Relaxed structures: F-43m ZnSe(100) on I-4 Cu2ZnSnS4(100)

4 cells of ZnSe(100) on 1 of Cu2ZnSnS4(100), with [010] along [010]; the film is strained by −4.4% and −4.6% in the plane and +5.1% along its normal. The learned potential PET-MAD placed the film on the substrate, for up to three pairs of terminations. DFT then relaxed up to 6 Å on each side of the interface, with the rest of the substrate held and the rest of the film rigid, and the same atoms of each slab alone.

The interface (18 Cu, 36 S, 28 Se, 9 Sn and 37 Zn atoms), relaxed in r2SCAN+rVV10:
128
Lattice="5.3958 0 0 0 10.7689 0 0 0 60.48" pbc="T T F"
S 3.938 6.584 7.546
S 1.429 9.623 7.481
Sn 2.661 8.156 8.795
Zn 5.148 5.97 9.246
Cu 0.255 10.191 9.188
Cu 2.686 2.675 10.013
S 1.24 1.166 10.339
S 4.138 4.163 10.391
S 1.423 6.748 10.489
S 4.058 9.38 10.47
Cu 0.019 8.05 11.75
Cu 2.729 5.372 11.766
Zn 2.709 10.719 11.764
Sn 0.029 2.676 11.855
S 4.102 6.687 13.066
S 1.262 9.462 13.104
S 3.975 1.28 13.229
S 1.463 4.11 13.2
Cu 0 0 14.492
Cu 2.698 2.692 14.492
Zn 0 5.385 14.492
Sn 2.698 8.077 14.492
S 1.393 1.3 15.763
S 3.968 4.085 15.797
S 1.305 6.684 15.92
S 4.125 9.469 15.885
Zn 2.698 0 17.19
Sn 0 2.692 17.19
Cu 2.698 5.385 17.19
Cu 0 8.077 17.19
S 4.091 6.684 18.461
S 1.27 9.469 18.495
S 4.003 1.3 18.617
S 1.428 4.085 18.583
Cu 0 0 19.888
Cu 2.698 2.692 19.888
Zn 0 5.385 19.888
Sn 2.698 8.077 19.888
S 1.393 1.3 21.158
S 3.968 4.085 21.193
S 1.305 6.684 21.315
S 4.125 9.469 21.281
Zn 2.698 0 22.586
Sn 0 2.692 22.586
Cu 2.698 5.385 22.586
Cu 0 8.077 22.586
S 4.091 6.684 23.856
S 1.27 9.469 23.891
S 4.003 1.3 24.013
S 1.428 4.085 23.979
Cu 0 0 25.284
Cu 2.698 2.692 25.284
Zn 0 5.385 25.284
Sn 2.698 8.077 25.284
S 1.391 1.301 26.547
S 3.966 4.085 26.587
S 1.308 6.684 26.71
S 4.127 9.47 26.677
Zn 2.694 0.007 27.973
Sn 5.393 2.689 27.986
Cu 2.717 5.399 27.977
Cu 0.005 8.076 27.969
S 4.099 6.7 29.258
S 1.27 9.452 29.295
S 3.994 1.29 29.402
S 1.424 4.112 29.353
Cu 2.663 2.68 30.596
Zn 5.37 5.347 30.68
Sn 2.731 8.11 30.678
Cu 5.35 10.733 30.656
Se 1.339 1.323 32.032
Se 3.999 4.018 32.081
S 1.289 6.717 32.133
S 4.12 9.493 32.127
Zn 2.682 0.066 33.504
Zn 0.033 2.668 33.489
Zn 2.703 5.373 33.542
Zn 5.377 8.115 33.539
Se 4.058 1.354 35.01
Se 1.33 4.056 35.009
Se 4.038 6.757 34.997
Se 1.363 9.434 34.989
Zn 0.003 0.013 36.481
Zn 2.699 2.705 36.472
Zn 5.39 5.397 36.488
Zn 2.691 8.096 36.497
Se 1.35 1.362 37.965
Se 4.041 4.053 37.967
Se 1.344 6.745 37.968
Se 4.048 9.439 37.968
Zn 2.696 0.016 39.449
Zn 5.394 2.708 39.449
Zn 2.696 5.4 39.449
Zn 5.394 8.093 39.449
Se 4.045 1.362 40.932
Se 1.347 4.054 40.932
Se 4.045 6.747 40.932
Se 1.347 9.439 40.932
Zn 5.394 0.016 42.416
Zn 2.696 2.708 42.416
Zn 5.394 5.4 42.416
Zn 2.696 8.093 42.416
Se 1.347 1.362 43.899
Se 4.045 4.054 43.899
Se 1.347 6.747 43.899
Se 4.045 9.439 43.899
Zn 2.696 0.016 45.382
Zn 5.394 2.708 45.382
Zn 2.696 5.4 45.382
Zn 5.394 8.093 45.382
Se 4.045 1.362 46.866
Se 1.347 4.054 46.866
Se 4.045 6.747 46.866
Se 1.347 9.439 46.866
Zn 0.01 0.003 48.346
Zn 2.683 2.72 48.347
Zn 0.01 5.387 48.346
Zn 2.683 8.104 48.347
Se 1.347 1.361 49.843
Se 4.048 4.052 49.842
Se 1.347 6.746 49.843
Se 4.048 9.437 49.842
Zn 3.012 0.327 51.259
Zn 5.085 2.393 51.263
Zn 3.012 5.711 51.259
Zn 5.085 7.778 51.263
Se 4.043 1.365 53.015
Se 4.043 6.75 53.015

The strained slab of F-43m ZnSe(100) alone (28 Se and 28 Zn atoms), relaxed in r2SCAN+rVV10:
56
Lattice="5.3958 0 0 0 10.7689 0 0 0 34.56" pbc="T T F"
Se 4.043 4.055 6.656
Se 4.043 9.437 6.657
Zn 5.068 3.04 8.431
Zn 3.026 5.077 8.431
Zn 5.068 8.424 8.432
Zn 3.027 10.461 8.431
Se 4.047 1.365 9.855
Se 1.349 4.058 9.854
Se 4.047 6.75 9.856
Se 1.349 9.442 9.854
Zn 0.017 0.036 11.349
Zn 2.679 2.694 11.348
Zn 0.017 5.42 11.349
Zn 2.679 8.078 11.349
Se 1.348 1.365 12.843
Se 4.046 4.057 12.818
Se 1.348 6.749 12.843
Se 4.046 9.441 12.818
Zn 2.697 0.019 14.312
Zn 5.395 2.711 14.312
Zn 2.697 5.403 14.312
Zn 5.395 8.096 14.312
Se 4.046 1.365 15.795
Se 1.348 4.057 15.795
Se 4.046 6.75 15.795
Se 1.348 9.442 15.795
Zn 5.395 0.019 17.278
Zn 2.697 2.711 17.278
Zn 5.395 5.403 17.278
Zn 2.697 8.096 17.278
Se 1.348 1.365 18.762
Se 4.046 4.057 18.762
Se 1.348 6.75 18.762
Se 4.046 9.442 18.762
Zn 2.697 0.019 20.245
Zn 5.395 2.711 20.245
Zn 2.697 5.403 20.245
Zn 5.395 8.096 20.245
Se 4.046 1.365 21.728
Se 1.348 4.057 21.728
Se 4.046 6.75 21.728
Se 1.348 9.442 21.728
Zn 0.011 0.006 23.209
Zn 2.684 2.723 23.209
Zn 0.011 5.39 23.209
Zn 2.684 8.107 23.209
Se 1.347 1.364 24.706
Se 4.049 4.055 24.704
Se 1.347 6.749 24.706
Se 4.049 9.44 24.704
Zn 3.013 0.33 26.122
Zn 5.086 2.396 26.125
Zn 3.013 5.714 26.122
Zn 5.086 7.781 26.125
Se 4.044 1.368 27.877
Se 4.044 6.753 27.877

The interface (18 Cu, 36 S, 28 Se, 9 Sn and 37 Zn atoms), relaxed in r2SCAN+rVV10:
128
Lattice="5.3958 0 0 0 10.7689 0 0 0 60.48" pbc="T T F"
S 1.843 4.797 7.851
S 3.369 6.274 7.955
Sn 2.123 8.341 9.065
Zn 5.387 5.524 9.241
Cu 2.264 3.329 9.44
Cu 0.347 10.395 9.83
S 1.499 1.409 10.373
S 4.068 4.079 10.526
S 4.008 9.297 10.538
S 1.252 6.74 10.749
Cu 2.706 5.37 11.844
Zn 2.773 10.751 11.837
Sn 0.036 2.68 11.928
Cu 5.345 8.118 11.991
S 4.066 6.667 13.196
S 1.294 9.521 13.206
S 4.011 1.289 13.322
S 1.458 4.083 13.304
Cu 0 0 14.601
Cu 2.698 2.692 14.601
Zn 0 5.385 14.601
Sn 2.698 8.077 14.601
S 1.393 1.3 15.871
S 3.968 4.085 15.906
S 1.305 6.684 16.029
S 4.125 9.469 15.994
Zn 2.698 0 17.299
Sn 0 2.692 17.299
Cu 2.698 5.385 17.299
Cu 0 8.077 17.299
S 4.091 6.684 18.569
S 1.27 9.469 18.604
S 4.003 1.3 18.726
S 1.428 4.085 18.692
Cu 0 0 19.997
Cu 2.698 2.692 19.997
Zn 0 5.385 19.997
Sn 2.698 8.077 19.997
S 1.393 1.3 21.267
S 3.968 4.085 21.302
S 1.305 6.684 21.424
S 4.125 9.469 21.39
Zn 2.698 0 22.695
Sn 0 2.692 22.695
Cu 2.698 5.385 22.695
Cu 0 8.077 22.695
S 4.091 6.684 23.965
S 1.27 9.469 24
S 4.003 1.3 24.122
S 1.428 4.085 24.087
Cu 0 0 25.393
Cu 2.698 2.692 25.393
Zn 0 5.385 25.393
Sn 2.698 8.077 25.393
S 1.364 1.325 26.643
S 3.973 4.069 26.694
S 1.304 6.688 26.805
S 4.112 9.492 26.773
Sn 0 2.693 28.137
Cu 2.706 5.404 28.089
Cu 0.002 8.088 28.085
Zn 2.607 10.766 28.075
S 4.074 6.73 29.292
S 1.332 9.399 29.383
S 3.926 1.284 29.546
S 1.447 4.118 29.462
Cu 4.928 10.243 30.31
Cu 3.103 3.123 30.532
Zn 0.067 5.593 30.771
Sn 3.133 8.429 30.92
S 4.153 4.251 32.037
S 1.595 6.812 31.991
Zn 5.287 3.204 33.645
Zn 0.572 7.883 33.69
Se 4.161 1.329 34.541
Se 1.742 9.742 34.539
Se 4.147 6.76 34.65
Se 1.712 4.294 34.654
Zn 0.249 0.159 36.023
Zn 2.942 2.769 36.052
Zn 0.242 5.533 36.113
Zn 2.948 8.298 36.064
Se 1.573 1.484 37.591
Se 4.277 4.154 37.59
Se 1.603 6.916 37.588
Se 4.322 9.589 37.588
Zn 2.942 5.537 39.041
Zn 2.946 0.15 39.051
Zn 0.246 2.845 39.063
Zn 0.245 8.227 39.065
Se 4.293 1.497 40.553
Se 1.595 4.189 40.553
Se 4.293 6.881 40.553
Se 1.595 9.574 40.553
Zn 0.246 0.151 42.036
Zn 2.944 2.843 42.036
Zn 0.246 5.535 42.036
Zn 2.944 8.228 42.036
Se 1.595 1.497 43.519
Se 4.293 4.189 43.519
Se 1.595 6.881 43.519
Se 4.293 9.574 43.519
Zn 2.944 0.151 45.003
Zn 0.246 2.843 45.003
Zn 2.944 5.535 45.003
Zn 0.246 8.228 45.003
Se 4.293 1.497 46.486
Se 1.595 4.189 46.486
Se 4.293 6.881 46.486
Se 1.595 9.574 46.486
Zn 0.246 0.151 47.969
Zn 2.944 2.843 47.969
Zn 0.246 5.535 47.969
Zn 2.944 8.228 47.969
Se 4.301 4.201 49.449
Se 4.301 9.585 49.449
Se 1.585 1.489 49.45
Se 1.585 6.873 49.45
Zn 2.943 0.152 50.95
Zn 0.245 2.844 50.947
Zn 2.943 5.537 50.95
Zn 0.245 8.229 50.947
Se 4.08 1.715 52.48
Se 1.813 3.972 52.48
Se 4.08 7.099 52.48
Se 1.813 9.356 52.48
Zn 0.245 0.147 52.649
Zn 0.245 5.531 52.649

The strained slab of F-43m ZnSe(100) alone (28 Se and 28 Zn atoms), relaxed in r2SCAN+rVV10:
56
Lattice="5.3958 0 0 0 10.7689 0 0 0 32" pbc="T T F"
Zn 0.243 2.85 6.873
Zn 0.244 8.233 6.874
Se 4.076 1.283 7.043
Se 1.81 4.411 7.042
Se 4.076 6.667 7.043
Se 1.81 9.795 7.042
Zn 0.244 0.155 8.575
Zn 2.94 2.846 8.572
Zn 0.244 5.539 8.575
Zn 2.94 8.23 8.572
Se 1.58 1.514 10.073
Se 4.304 4.179 10.073
Se 1.58 6.898 10.073
Se 4.304 9.563 10.072
Zn 2.943 0.155 11.539
Zn 2.943 5.54 11.539
Zn 0.245 2.848 11.563
Zn 0.245 8.232 11.563
Se 4.291 1.502 13.03
Se 1.593 4.194 13.03
Se 4.291 6.887 13.03
Se 1.593 9.579 13.03
Zn 0.244 0.156 14.513
Zn 2.942 2.848 14.513
Zn 0.244 5.541 14.513
Zn 2.942 8.233 14.513
Se 1.593 1.502 15.996
Se 4.291 4.194 15.996
Se 1.593 6.887 15.996
Se 4.291 9.579 15.996
Zn 2.942 0.156 17.48
Zn 0.244 2.848 17.48
Zn 2.942 5.541 17.48
Zn 0.244 8.233 17.48
Se 4.291 1.502 18.963
Se 1.593 4.194 18.963
Se 4.291 6.887 18.963
Se 1.593 9.579 18.963
Zn 0.244 0.156 20.446
Zn 2.942 2.848 20.446
Zn 0.244 5.541 20.446
Zn 2.942 8.233 20.446
Se 1.583 1.494 21.927
Se 4.299 4.206 21.927
Se 1.583 6.878 21.927
Se 4.299 9.591 21.927
Zn 2.94 0.158 23.427
Zn 0.243 2.85 23.424
Zn 2.94 5.542 23.427
Zn 0.243 8.234 23.424
Se 4.077 1.72 24.957
Se 1.81 3.977 24.957
Se 4.077 7.104 24.957
Se 1.81 9.362 24.957
Zn 0.242 0.152 25.127
Zn 0.242 5.537 25.127

The interface (18 Cu, 36 S, 28 Se, 9 Sn and 37 Zn atoms), relaxed in r2SCAN+rVV10:
128
Lattice="5.3958 0 0 0 10.7689 0 0 0 60.48" pbc="T T F"
S 1.843 4.797 7.432
S 3.369 6.274 7.536
Sn 2.123 8.341 8.646
Zn 5.387 5.524 8.822
Cu 2.264 3.329 9.022
Cu 0.347 10.395 9.412
S 1.499 1.409 9.955
S 4.068 4.079 10.108
S 4.008 9.297 10.12
S 1.252 6.74 10.331
Cu 2.706 5.37 11.425
Zn 2.773 10.751 11.418
Sn 0.036 2.68 11.51
Cu 5.345 8.118 11.573
S 4.066 6.667 12.777
S 1.294 9.521 12.787
S 4.011 1.289 12.903
S 1.458 4.083 12.886
Cu 0 0 14.183
Cu 2.698 2.692 14.183
Zn 0 5.385 14.183
Sn 2.698 8.077 14.183
S 1.393 1.3 15.453
S 3.968 4.085 15.488
S 1.305 6.684 15.61
S 4.125 9.469 15.575
Zn 2.698 0 16.881
Sn 0 2.692 16.881
Cu 2.698 5.385 16.881
Cu 0 8.077 16.881
S 4.091 6.684 18.151
S 1.27 9.469 18.186
S 4.003 1.3 18.308
S 1.428 4.085 18.273
Cu 0 0 19.578
Cu 2.698 2.692 19.578
Zn 0 5.385 19.578
Sn 2.698 8.077 19.578
S 1.393 1.3 20.849
S 3.968 4.085 20.884
S 1.305 6.684 21.006
S 4.125 9.469 20.971
Zn 2.698 0 22.276
Sn 0 2.692 22.276
Cu 2.698 5.385 22.276
Cu 0 8.077 22.276
S 4.091 6.684 23.547
S 1.27 9.469 23.581
S 4.003 1.3 23.704
S 1.428 4.085 23.669
Cu 0 0 24.974
Cu 2.698 2.692 24.974
Zn 0 5.385 24.974
Sn 2.698 8.077 24.974
S 1.405 1.296 26.225
S 3.963 4.094 26.291
S 1.277 6.706 26.412
S 4.154 9.435 26.355
Sn 0.013 2.685 27.647
Zn 2.653 10.667 27.612
Cu 2.711 5.452 27.654
Cu 5.349 8.042 27.764
S 4.035 1.182 29.022
S 1.487 4.077 29.03
S 3.967 6.747 29.046
S 1.334 9.402 29.008
Cu 0.441 0.377 30.071
Cu 2.731 2.587 30.169
Zn 5.326 5.323 30.194
Sn 3.034 8.477 30.668
S 4.348 3.641 31.463
Se 1.529 1.17 32.019
Se 0.467 7.288 31.973
S 2.966 4.924 32.366
Zn 1.876 3.196 33.438
Zn 5.105 0.995 33.534
Zn 4.614 5.952 33.619
Zn 1.65 8.259 33.749
Se 3.398 1.919 34.956
Se 0.59 4.533 35.036
Se 0.587 9.98 35.026
Se 3.338 7.329 35.14
Zn 2.056 0.521 36.436
Zn 1.976 5.867 36.504
Zn 4.676 3.203 36.556
Zn 4.703 8.68 36.605
Se 0.681 1.847 37.982
Se 3.336 4.565 38.018
Se 0.651 7.25 38.006
Se 3.317 9.99 38.033
Zn 4.691 0.531 39.492
Zn 1.993 3.223 39.492
Zn 4.691 5.915 39.492
Zn 1.993 8.608 39.492
Se 3.342 1.877 40.975
Se 0.644 4.569 40.975
Se 3.342 7.261 40.975
Se 0.644 9.954 40.975
Zn 1.993 0.531 42.458
Zn 4.691 3.223 42.458
Zn 1.993 5.915 42.458
Zn 4.691 8.608 42.458
Se 0.644 1.877 43.942
Se 3.342 4.569 43.942
Se 0.644 7.261 43.942
Se 3.342 9.954 43.942
Zn 4.691 0.531 45.425
Zn 1.993 3.223 45.425
Zn 4.691 5.915 45.425
Zn 1.993 8.608 45.425
Se 3.342 1.877 46.908
Se 0.644 4.569 46.908
Se 3.342 7.261 46.908
Se 0.644 9.954 46.908
Zn 2.005 0.544 48.389
Zn 4.678 3.212 48.39
Zn 2.005 5.928 48.389
Zn 4.678 8.596 48.39
Se 0.647 1.879 49.885
Se 3.341 4.57 49.886
Se 0.647 7.264 49.885
Se 3.341 9.954 49.886
Zn 5.007 0.22 51.302
Zn 1.684 3.538 51.306
Zn 5.007 5.605 51.302
Zn 1.684 8.923 51.306
Se 0.642 4.566 53.057
Se 0.642 9.95 53.057
